Relaxed surfaces of MnTi6Cu4Cd2 (I4/mmm)

Miller indices refer to the conventional cell with roughly a = 3.0 Å, c = 43.7 Å. A slab's termination, or an adsorbate's site, needn't be the most stable one. Unless it was free, the lattice is the bulk crystal's, which may come from another functional.

A (110) slab (8 Cd, 16 Cu, 4 Mn and 24 Ti atoms), relaxed in r2SCAN:
52
Lattice="4.2547 0 0 -2.1274 21.8421 0 0 0 21.0821" pbc="T T F"
Cd 0 9.762 7.06
Cd 2.127 12.08 7.06
Ti 2.127 1.349 7.325
Ti 0 20.493 7.325
Cu 2.127 8.068 7.422
Cu 0 13.774 7.422
Mn 0 0 7.521
Ti 0 6.585 7.481
Ti 2.127 15.257 7.481
Cu 0 3.099 7.569
Ti 2.127 4.645 7.609
Ti 0 17.197 7.609
Cu 2.127 18.743 7.569
Ti 0 1.4 9.45
Cu 2.127 2.917 9.424
Cu 0 8.181 9.44
Cd 2.127 9.878 9.419
Cd 0 11.964 9.419
Cu 2.127 13.661 9.44
Cu 0 18.925 9.424
Ti 2.127 20.442 9.45
Mn 2.127 0 9.457
Ti 0 4.739 9.544
Ti 2.127 6.611 9.487
Ti 0 15.231 9.487
Ti 2.127 17.103 9.544
Ti 2.127 4.739 11.538
Ti 0 17.103 11.538
Mn 0 0 11.625
Ti 2.127 1.4 11.632
Ti 0 6.611 11.595
Cu 2.127 8.181 11.642
Cu 0 13.661 11.642
Ti 2.127 15.231 11.595
Ti 0 20.442 11.632
Cu 0 2.917 11.658
Cd 0 9.878 11.663
Cd 2.127 11.964 11.663
Cu 2.127 18.925 11.658
Cu 2.127 3.099 13.513
Ti 0 4.645 13.473
Ti 2.127 17.197 13.473
Cu 0 18.743 13.513
Mn 2.127 0 13.561
Ti 2.127 6.585 13.601
Ti 0 15.257 13.601
Cu 0 8.068 13.66
Cu 2.127 13.774 13.66
Ti 0 1.349 13.757
Ti 2.127 20.493 13.757
Cd 2.127 9.762 14.022
Cd 0 12.08 14.022

A (110) slab with H added as an adsorbate (16 Cd, 32 Cu, 1 H, 8 Mn and 48 Ti atoms), relaxed in r2SCAN with the first 52 atoms held:
105
Lattice="8.5094 0 0 -2.1274 21.8421 0 0 0 21.0821" pbc="T T F"
Cd 0 9.762 5.81
Cd 4.255 9.762 5.81
Cd 2.127 12.08 5.81
Cd 6.382 12.08 5.81
Ti 2.127 1.349 6.075
Ti 6.382 1.349 6.075
Ti 0 20.493 6.075
Ti 4.255 20.493 6.075
Ti 0 6.585 6.231
Ti 4.255 6.585 6.231
Cu 2.127 8.068 6.172
Cu 6.382 8.068 6.172
Cu 0 13.774 6.172
Cu 4.255 13.774 6.172
Ti 2.127 15.257 6.231
Ti 6.382 15.257 6.231
Mn 0 0 6.271
Mn 4.255 0 6.271
Cu 0 3.099 6.319
Cu 4.255 3.099 6.319
Cu 2.127 18.743 6.319
Cu 6.382 18.743 6.319
Ti 2.127 4.645 6.359
Ti 6.382 4.645 6.359
Ti 0 17.197 6.359
Ti 4.255 17.197 6.359
Mn 2.127 0 8.207
Mn 6.382 0 8.207
Ti 0 1.4 8.2
Ti 4.255 1.4 8.2
Cu 2.127 2.917 8.174
Cu 6.382 2.917 8.174
Ti 2.127 6.611 8.237
Ti 6.382 6.611 8.237
Cu 0 8.181 8.19
Cu 4.255 8.181 8.19
Cd 2.127 9.878 8.169
Cd 6.382 9.878 8.169
Cd 0 11.964 8.169
Cd 4.255 11.964 8.169
Cu 2.127 13.661 8.19
Cu 6.382 13.661 8.19
Ti 0 15.231 8.237
Ti 4.255 15.231 8.237
Cu 0 18.925 8.174
Cu 4.255 18.925 8.174
Ti 2.127 20.442 8.2
Ti 6.382 20.442 8.2
Ti 0 4.739 8.294
Ti 4.255 4.739 8.294
Ti 2.127 17.103 8.294
Ti 6.382 17.103 8.294
Ti 2.127 4.743 10.29
Ti 6.385 4.738 10.291
Ti 0 6.615 10.344
Ti 4.254 6.609 10.347
Ti 2.127 15.233 10.347
Ti 6.382 15.227 10.344
Ti 0 17.099 10.289
Ti 4.258 17.105 10.291
Mn 0.014 0 10.382
Mn 4.248 0 10.39
Ti 2.125 1.403 10.381
Ti 6.387 1.401 10.379
Cu -0.001 2.919 10.411
Cu 4.262 2.924 10.404
Cu 2.128 8.177 10.383
Cu 6.38 8.174 10.391
Cd -0.001 9.873 10.411
Cd 4.256 9.875 10.41
Cd 2.128 11.967 10.41
Cd 6.382 11.968 10.411
Cu 0.001 13.666 10.384
Cu 4.253 13.667 10.39
Cu 2.134 18.919 10.404
Cu 6.381 18.923 10.411
Ti -0.002 20.439 10.381
Ti 4.26 20.441 10.38
Ti 4.246 4.639 12.227
Ti 0.013 4.654 12.223
Ti 2.119 17.203 12.227
Ti 6.396 17.189 12.223
Mn 2.088 0 12.342
Mn 6.382 0 12.304
Cu 2.119 3.092 12.262
Cu 6.376 3.114 12.252
Cu -0.007 18.75 12.262
Cu 4.249 18.729 12.253
Ti 2.128 6.596 12.353
Ti 6.378 6.579 12.353
Cu -0.004 8.061 12.416
Cu 4.257 8.067 12.414
Cu 2.13 13.776 12.414
Cu 6.379 13.78 12.415
Ti 0.001 15.247 12.353
Ti 4.252 15.261 12.353
Ti -0.002 1.349 12.509
Ti 4.284 1.351 12.501
Ti 2.156 20.49 12.501
Ti 6.381 20.492 12.509
Cd 2.126 9.758 12.755
Cd 6.385 9.757 12.756
Cd -0.001 12.085 12.754
Cd 4.257 12.084 12.756
H 3.317 -0.001 13.567

A (110) slab with H added as an adsorbate (16 Cd, 32 Cu, 1 H, 8 Mn and 48 Ti atoms), relaxed in r2SCAN with the first 52 atoms held:
105
Lattice="8.5094 0 0 -2.1274 21.8421 0 0 0 21.0821" pbc="T T F"
Cd 0 9.762 5.81
Cd 4.255 9.762 5.81
Cd 2.127 12.08 5.81
Cd 6.382 12.08 5.81
Ti 2.127 1.349 6.075
Ti 6.382 1.349 6.075
Ti 0 20.493 6.075
Ti 4.255 20.493 6.075
Ti 0 6.585 6.231
Ti 4.255 6.585 6.231
Cu 2.127 8.068 6.172
Cu 6.382 8.068 6.172
Cu 0 13.774 6.172
Cu 4.255 13.774 6.172
Ti 2.127 15.257 6.231
Ti 6.382 15.257 6.231
Mn 0 0 6.271
Mn 4.255 0 6.271
Cu 0 3.099 6.319
Cu 4.255 3.099 6.319
Cu 2.127 18.743 6.319
Cu 6.382 18.743 6.319
Ti 2.127 4.645 6.359
Ti 6.382 4.645 6.359
Ti 0 17.197 6.359
Ti 4.255 17.197 6.359
Mn 2.127 0 8.207
Mn 6.382 0 8.207
Ti 0 1.4 8.2
Ti 4.255 1.4 8.2
Cu 2.127 2.917 8.174
Cu 6.382 2.917 8.174
Ti 2.127 6.611 8.237
Ti 6.382 6.611 8.237
Cu 0 8.181 8.19
Cu 4.255 8.181 8.19
Cd 2.127 9.878 8.169
Cd 6.382 9.878 8.169
Cd 0 11.964 8.169
Cd 4.255 11.964 8.169
Cu 2.127 13.661 8.19
Cu 6.382 13.661 8.19
Ti 0 15.231 8.237
Ti 4.255 15.231 8.237
Cu 0 18.925 8.174
Cu 4.255 18.925 8.174
Ti 2.127 20.442 8.2
Ti 6.382 20.442 8.2
Ti 0 4.739 8.294
Ti 4.255 4.739 8.294
Ti 2.127 17.103 8.294
Ti 6.382 17.103 8.294
Ti 2.127 4.74 10.289
Ti 6.382 4.743 10.29
Ti 0.001 6.61 10.346
Ti 4.252 6.616 10.344
Ti 2.124 15.244 10.349
Ti 6.384 15.226 10.347
Ti 0.001 17.108 10.291
Ti 4.261 17.084 10.3
Mn 0.001 0.007 10.372
Mn 4.258 0.004 10.372
Ti 2.13 1.403 10.379
Ti 6.382 1.407 10.382
Cu 0.001 2.918 10.403
Cu 4.254 2.92 10.409
Cu 2.125 8.18 10.387
Cu 6.381 8.169 10.388
Cd -0.015 9.875 10.407
Cd 4.265 9.869 10.409
Cd 2.128 11.94 10.375
Cd 6.369 11.996 10.426
Cu 0.012 13.664 10.382
Cu 4.241 13.696 10.408
Cu 2.128 18.908 10.406
Cu 6.389 18.921 10.407
Ti 0.005 20.441 10.38
Ti 4.257 20.452 10.368
Ti 0.002 4.641 12.223
Ti 4.253 4.651 12.224
Ti 6.376 17.178 12.222
Cu 4.27 18.792 12.228
Mn 2.132 0.007 12.306
Mn 6.386 0.002 12.308
Cu 2.131 3.101 12.262
Cu 6.379 3.102 12.266
Ti 0.027 15.254 12.342
Ti 2.181 17.17 12.313
Cu 0.01 18.725 12.255
Ti 2.122 6.588 12.352
Ti 6.387 6.585 12.355
Cu 0.001 8.074 12.412
Cu 4.255 8.051 12.415
Cu 2.106 13.704 12.359
Cu 6.35 13.848 12.439
Ti 4.162 15.299 12.448
Ti -0.001 1.356 12.506
Ti 4.257 1.352 12.509
Ti 2.121 20.492 12.486
Ti 6.397 20.501 12.489
Cd 2.135 9.767 12.745
Cd -0.051 12.088 12.743
Cd 4.268 12.086 12.736
Cd 6.376 9.749 12.76
H 3.2 16.35 13.654

A (110) slab with H added as an adsorbate (16 Cd, 32 Cu, 1 H, 8 Mn and 48 Ti atoms), relaxed in r2SCAN with the first 52 atoms held:
105
Lattice="8.5094 0 0 -2.1274 21.8421 0 0 0 21.0821" pbc="T T F"
Cd 0 9.762 5.81
Cd 4.255 9.762 5.81
Cd 2.127 12.08 5.81
Cd 6.382 12.08 5.81
Ti 2.127 1.349 6.075
Ti 6.382 1.349 6.075
Ti 0 20.493 6.075
Ti 4.255 20.493 6.075
Ti 0 6.585 6.231
Ti 4.255 6.585 6.231
Cu 2.127 8.068 6.172
Cu 6.382 8.068 6.172
Cu 0 13.774 6.172
Cu 4.255 13.774 6.172
Ti 2.127 15.257 6.231
Ti 6.382 15.257 6.231
Mn 0 0 6.271
Mn 4.255 0 6.271
Cu 0 3.099 6.319
Cu 4.255 3.099 6.319
Cu 2.127 18.743 6.319
Cu 6.382 18.743 6.319
Ti 2.127 4.645 6.359
Ti 6.382 4.645 6.359
Ti 0 17.197 6.359
Ti 4.255 17.197 6.359
Mn 2.127 0 8.207
Mn 6.382 0 8.207
Ti 0 1.4 8.2
Ti 4.255 1.4 8.2
Cu 2.127 2.917 8.174
Cu 6.382 2.917 8.174
Ti 2.127 6.611 8.237
Ti 6.382 6.611 8.237
Cu 0 8.181 8.19
Cu 4.255 8.181 8.19
Cd 2.127 9.878 8.169
Cd 6.382 9.878 8.169
Cd 0 11.964 8.169
Cd 4.255 11.964 8.169
Cu 2.127 13.661 8.19
Cu 6.382 13.661 8.19
Ti 0 15.231 8.237
Ti 4.255 15.231 8.237
Cu 0 18.925 8.174
Cu 4.255 18.925 8.174
Ti 2.127 20.442 8.2
Ti 6.382 20.442 8.2
Ti 0 4.739 8.294
Ti 4.255 4.739 8.294
Ti 2.127 17.103 8.294
Ti 6.382 17.103 8.294
Ti 2.128 4.728 10.298
Ti 6.382 4.746 10.287
Ti 0.006 6.614 10.342
Ti 4.249 6.614 10.342
Ti 2.126 15.231 10.346
Ti 6.384 15.231 10.346
Ti 0 17.104 10.295
Ti 4.255 17.106 10.29
Ti 0 20.428 10.332
Mn 0.019 0.003 10.387
Mn 4.236 0.003 10.387
Ti 2.127 1.403 10.359
Ti 6.382 1.409 10.396
Cu 0.005 2.916 10.418
Cu 4.249 2.916 10.419
Cu 2.127 8.179 10.394
Cu 6.382 8.175 10.378
Cd -0.001 9.876 10.411
Cd 4.256 9.874 10.411
Cd 2.129 11.967 10.41
Cd 6.381 11.968 10.409
Cu 0 13.663 10.385
Cu 4.255 13.669 10.389
Cu 2.132 18.936 10.416
Cu 6.377 18.935 10.416
Ti 4.255 20.458 10.395
Ti -0.027 4.66 12.223
Ti 4.282 4.661 12.223
Ti 2.126 17.202 12.222
Ti 6.384 17.203 12.222
Cu 0 18.793 12.243
Mn 6.382 0.024 12.315
Mn 2.128 0.068 12.342
Cu 2.128 3.114 12.278
Cu 6.382 3.1 12.273
Ti 6.382 6.598 12.349
Cu 4.255 18.756 12.254
Ti 2.127 6.582 12.358
Cu 0.005 8.065 12.413
Cu 4.25 8.063 12.414
Cu 2.131 13.777 12.412
Cu 6.379 13.774 12.413
Ti -0.001 15.246 12.352
Ti 4.256 15.262 12.352
Ti 0.016 1.377 12.536
Ti 4.239 1.377 12.536
Ti 2.1 20.523 12.508
Ti 6.409 20.523 12.507
Cd 2.128 9.76 12.757
Cd 6.382 9.755 12.751
Cd 0 12.084 12.756
Cd 4.255 12.084 12.755
H 2.128 1.457 13.347
